Relaxed structures: Mn5Si3 on Ge(110)

The contact is strained to fit the semiconductor's face, in one or more orientations, and the learned potential PET-MAD chose the terminations. DFT then relaxed each cell, with the semiconductor's middle held.

A periodic cell with two interfaces (Ge72Mn57Si31), relaxed in r2SCAN:
160
Lattice="4.0133 5.6757 0 -8.0266 5.6757 0 -5.9701 -0.8102 39.3834" pbc="T T T"
Ge -2.007 2.838 0
Ge 2.007 2.838 0
Ge -4.013 4.257 0
Ge 0 4.257 0
Ge -2.007 8.514 0
Ge -4.013 9.932 0
Ge -2.007 1.419 2.007
Ge -8.027 5.676 2.007
Ge -4.013 5.676 2.007
Ge 0 5.676 2.007
Ge -6.02 7.095 2.007
Ge -2.007 7.095 2.007
Ge -2.007 2.838 4.013
Ge -4.013 4.257 4.013
Ge 0 4.257 4.013
Ge -6.02 8.514 4.013
Ge -2.007 8.514 4.013
Ge -4.013 9.932 4.013
Ge -2.007 1.419 6.02
Ge -8.027 5.676 6.02
Ge -4.013 5.676 6.02
Ge 0 5.676 6.02
Ge -6.02 7.095 6.02
Ge -2.007 7.095 6.02
Ge -5.731 3.934 7.71
Ge -0.009 4.167 8.009
Ge -6.004 8.492 8.038
Ge -4.128 10.092 8.104
Ge -1.691 2.388 8.228
Ge -3.503 5.739 8.592
Ge -1.511 7.233 8.589
Ge -8.691 6.264 9.675
Ge -3.415 1.853 9.91
Ge -5.545 3.808 10.197
Ge 0.139 4.603 10.428
Ge -6.509 7.675 10.35
Ge -2.612 4.695 10.585
Ge -3.74 7.286 10.563
Mn -2.633 0.456 11.897
Mn -7.692 6.109 11.946
Mn -3.76 3.165 12.03
Mn -2.707 8.823 12.153
Mn -7.217 8.916 12.396
Mn -1.189 4.647 12.511
Mn -5.231 7.428 12.476
Mn -3.214 6.026 12.611
Ge -4.987 9.882 12.678
Si -1.391 2.274 12.779
Si -5.409 5.043 12.77
Si -1.028 7.024 12.787
Si 0.64 5.043 14.049
Si -2.99 4.193 14.131
Si -7.05 7.108 14.074
Si -3.397 7.83 14.205
Mn -3.217 1.784 14.472
Mn -5.21 3.216 14.534
Mn -7.208 4.647 14.497
Mn -9.226 6.081 14.465
Mn -1.501 5.964 14.933
Mn -4.921 6.105 14.924
Mn -0.682 3.207 15.008
Mn -5.714 8.921 15.011
Si -1.803 1.631 16.503
Si -4.649 1.907 16.518
Mn -3.116 3.776 16.534
Si -5.773 4.539 16.523
Si -8.646 4.843 16.504
Mn 0.775 5.262 16.491
Si -3.213 6.084 16.458
Mn -7.194 6.874 16.504
Mn -3.331 8.384 16.575
Mn -0.695 3.231 17.985
Mn -5.753 8.928 17.994
Mn -1.586 6.021 18.107
Mn -4.847 6.139 18.101
Mn -3.22 1.81 18.537
Mn -5.222 3.233 18.515
Mn -7.22 4.667 18.534
Mn -9.234 6.075 18.527
Si -3.021 4.232 18.931
Si 0.612 5.068 18.937
Si -7.043 7.083 18.943
Si -3.417 7.925 18.952
Si -1.41 2.248 20.143
Si -9.023 4.226 20.142
Si -5.03 1.419 20.178
Si -5.42 5.06 20.172
Mn -3.217 6.072 20.542
Mn -7.228 8.917 20.547
Mn -1.211 4.66 20.557
Mn -5.224 7.492 20.564
Mn -2.703 0.423 21.086
Mn -3.709 3.22 21.093
Mn -6.731 3.257 21.103
Mn -7.744 6.057 21.092
Mn -9.193 3.979 22.54
Mn -9.261 8.176 22.547
Si -7.838 10.198 22.549
Mn -5.188 1.156 22.583
Si -2.625 4.813 22.564
Mn -5.271 5.317 22.581
Si -3.809 7.332 22.564
Si -6.624 7.639 22.552
Mn -3.719 3.222 24.043
Mn -10.724 6.115 23.979
Mn -7.729 6.08 24.007
Mn -6.733 3.211 24.073
Mn -7.228 8.923 24.532
Mn -1.231 4.659 24.561
Mn -3.224 6.075 24.598
Mn -5.218 7.491 24.568
Si -9.003 4.25 24.911
Si -9.451 7.943 24.943
Si -5.024 1.384 25.004
Si -5.404 5.016 24.977
Si -11.454 5.123 26.093
Si -7.435 2.244 26.319
Si -3.053 4.217 26.261
Ge -7.049 7.078 26.331
Mn -3.197 1.812 26.535
Mn -9.243 6.063 26.482
Mn -7.199 4.625 26.613
Mn -5.22 3.178 26.688
Mn -5.716 8.988 26.972
Mn -4.737 6.07 27.058
Mn -8.776 9.058 27.062
Mn -1.783 6.086 27.18
Ge -8.54 4.801 28.544
Mn -11.277 5.297 28.457
Ge -9.745 7.419 28.524
Ge -4.455 1.939 28.711
Ge -5.735 4.454 28.824
Ge -6.768 8.528 29.106
Ge -3.621 6.029 29.24
Ge -1.517 4.579 29.285
Ge -9.684 5.705 30.489
Ge -7.891 1.896 31.237
Ge -6.033 3.562 31.246
Ge -4.035 2.139 31.264
Ge -8.101 7.514 31.301
Ge -1.919 3.427 31.417
Ge -9.998 3.197 31.488
Ge -9.983 4.866 33.363
Ge -5.97 4.866 33.363
Ge -1.957 4.866 33.363
Ge -11.99 6.284 33.363
Ge -7.977 6.284 33.363
Ge -3.963 6.284 33.363
Ge -7.977 2.028 35.37
Ge -3.963 2.028 35.37
Ge -9.983 3.447 35.37
Ge -5.97 3.447 35.37
Ge -7.977 7.703 35.37
Ge -9.983 9.122 35.37
Ge -9.983 4.866 37.377
Ge -5.97 4.866 37.377
Ge -1.957 4.866 37.377
Ge -11.99 6.284 37.377
Ge -7.977 6.284 37.377
Ge -3.963 6.284 37.377
